Relaxed surfaces of ZnTi2PtIr2 (C2/m)

Miller indices refer to the conventional cell with roughly a = 8.2 Å, b = 4.1 Å, c = 5.4 Å, beta = 101.3°. A slab's termination, or an adsorbate's site, needn't be the most stable one. Unless it was free, the lattice is the bulk crystal's, which may come from another functional.

A (11-2) slab (8 Ir, 4 Pt, 8 Ti and 4 Zn atoms), relaxed in RPBE:
24
Lattice="4.61 0 0 -0.0335 8.752 0 0 0 21.6698" pbc="T T F"
Zn 0.447 8.724 7.195
Ti 0.484 5.879 7.387
Pt 2.788 4.34 7.524
Ir 2.791 1.391 7.569
Ti 0.494 2.778 7.556
Ir 2.766 7.246 7.621
Ti 2.829 0.117 9.61
Ir 0.478 4.432 9.563
Ir 0.528 1.447 9.739
Ti 2.801 5.79 9.725
Pt 0.461 7.332 9.665
Zn 2.818 2.94 9.772
Ti 0.848 2.993 11.945
Zn 0.831 5.843 11.898
Ir 3.12 7.335 11.931
Pt 3.187 1.45 12.005
Ir 3.17 4.35 12.107
Ti 0.82 8.665 12.06
Ir 0.883 1.537 14.049
Pt 0.861 4.443 14.146
Ti 3.155 6.004 14.114
Ir 0.858 7.391 14.101
Ti 3.165 2.904 14.283
Zn 3.202 0.058 14.475

A (11-2) slab with CO added as an adsorbate (1 C, 16 Ir, 1 O, 8 Pt, 16 Ti and 8 Zn atoms), relaxed in RPBE with the first 24 atoms held:
50
Lattice="-9.22 0 0 -4.5765 -8.752 0 0 0 21.6698" pbc="T T F"
Zn -8.739 -0.028 5.945
Zn -4.129 -0.028 5.945
Ti -8.702 -2.873 6.137
Ti -4.092 -2.873 6.137
Ir -11.005 -7.361 6.319
Ir -6.395 -7.361 6.319
Ti -8.693 -5.974 6.306
Ti -4.083 -5.974 6.306
Pt -11.009 -4.412 6.274
Pt -6.399 -4.412 6.274
Ir -6.421 -1.506 6.371
Ir -1.811 -1.506 6.371
Ir -8.708 -4.32 8.313
Ir -4.098 -4.32 8.313
Ti -10.967 -8.635 8.36
Ti -6.357 -8.635 8.36
Pt -8.725 -1.42 8.415
Pt -4.115 -1.42 8.415
Ir -8.658 -7.305 8.489
Ir -4.048 -7.305 8.489
Zn -10.979 -5.812 8.522
Zn -6.369 -5.812 8.522
Ti -6.385 -2.962 8.475
Ti -1.775 -2.962 8.475
Zn -8.292 -2.902 10.642
Pt -10.542 -7.287 10.749
Ti -3.651 -5.758 10.684
Ti -8.265 -5.749 10.681
Zn -3.682 -2.894 10.678
Ir -5.956 -1.416 10.703
Ir -1.453 -1.426 10.703
Pt -5.922 -7.294 10.75
Ti -8.305 -0.101 10.788
Ti -3.709 -0.042 10.8
Ir -10.544 -4.402 10.862
Ir -5.921 -4.394 10.858
Ir -12.786 -7.245 12.783
Ir -8.166 -7.225 12.776
Ir -8.169 -1.381 12.832
Pt -3.568 -4.38 12.906
Pt -8.172 -4.335 12.881
Ti -10.444 -2.797 12.889
Ti -5.894 -2.792 12.868
Ti -10.507 -5.874 13.037
Ti -5.874 -5.874 13.034
Zn -10.46 -8.701 13.113
Ir -3.507 -1.483 13.074
Zn -5.808 -8.71 13.158
C -3.612 -1.442 14.939
O -3.673 -1.39 16.105

A (11-2) slab with CO added as an adsorbate (1 C, 16 Ir, 1 O, 8 Pt, 16 Ti and 8 Zn atoms), relaxed in RPBE with the first 24 atoms held:
50
Lattice="-9.22 0 0 -4.5765 -8.752 0 0 0 21.6698" pbc="T T F"
Zn -8.739 -0.028 5.945
Zn -4.129 -0.028 5.945
Ti -8.702 -2.873 6.137
Ti -4.092 -2.873 6.137
Ir -11.005 -7.361 6.319
Ir -6.395 -7.361 6.319
Ti -8.693 -5.974 6.306
Ti -4.083 -5.974 6.306
Pt -11.009 -4.412 6.274
Pt -6.399 -4.412 6.274
Ir -6.421 -1.506 6.371
Ir -1.811 -1.506 6.371
Ir -8.708 -4.32 8.313
Ir -4.098 -4.32 8.313
Ti -10.967 -8.635 8.36
Ti -6.357 -8.635 8.36
Pt -8.725 -1.42 8.415
Pt -4.115 -1.42 8.415
Ir -8.658 -7.305 8.489
Ir -4.048 -7.305 8.489
Zn -10.979 -5.812 8.522
Zn -6.369 -5.812 8.522
Ti -6.385 -2.962 8.475
Ti -1.775 -2.962 8.475
Ti -8.28 -5.721 10.636
Zn -8.3 -2.909 10.629
Ti -3.665 -5.76 10.676
Zn -3.689 -2.902 10.655
Ir -5.974 -1.427 10.695
Ir -1.434 -1.435 10.691
Pt -10.505 -7.294 10.77
Pt -5.978 -7.294 10.762
Ti -8.31 -0.084 10.791
Ir -10.567 -4.408 10.866
Ir -5.938 -4.404 10.863
Ti -3.696 -0.075 10.863
Ir -12.834 -7.198 12.772
Ir -8.24 -1.428 12.812
Ir -8.207 -7.289 12.95
Pt -8.233 -4.373 12.867
Pt -3.625 -4.311 12.909
Ti -10.552 -2.778 12.882
Ti -5.93 -2.776 12.878
Ti -10.546 -5.851 13.038
Ti -5.927 -5.852 13.037
Ir -3.609 -1.368 13.041
Zn -10.647 -8.709 13.102
Zn -5.77 -8.713 13.148
C -3.697 -0.036 14.51
O -8.286 -8.64 15.692
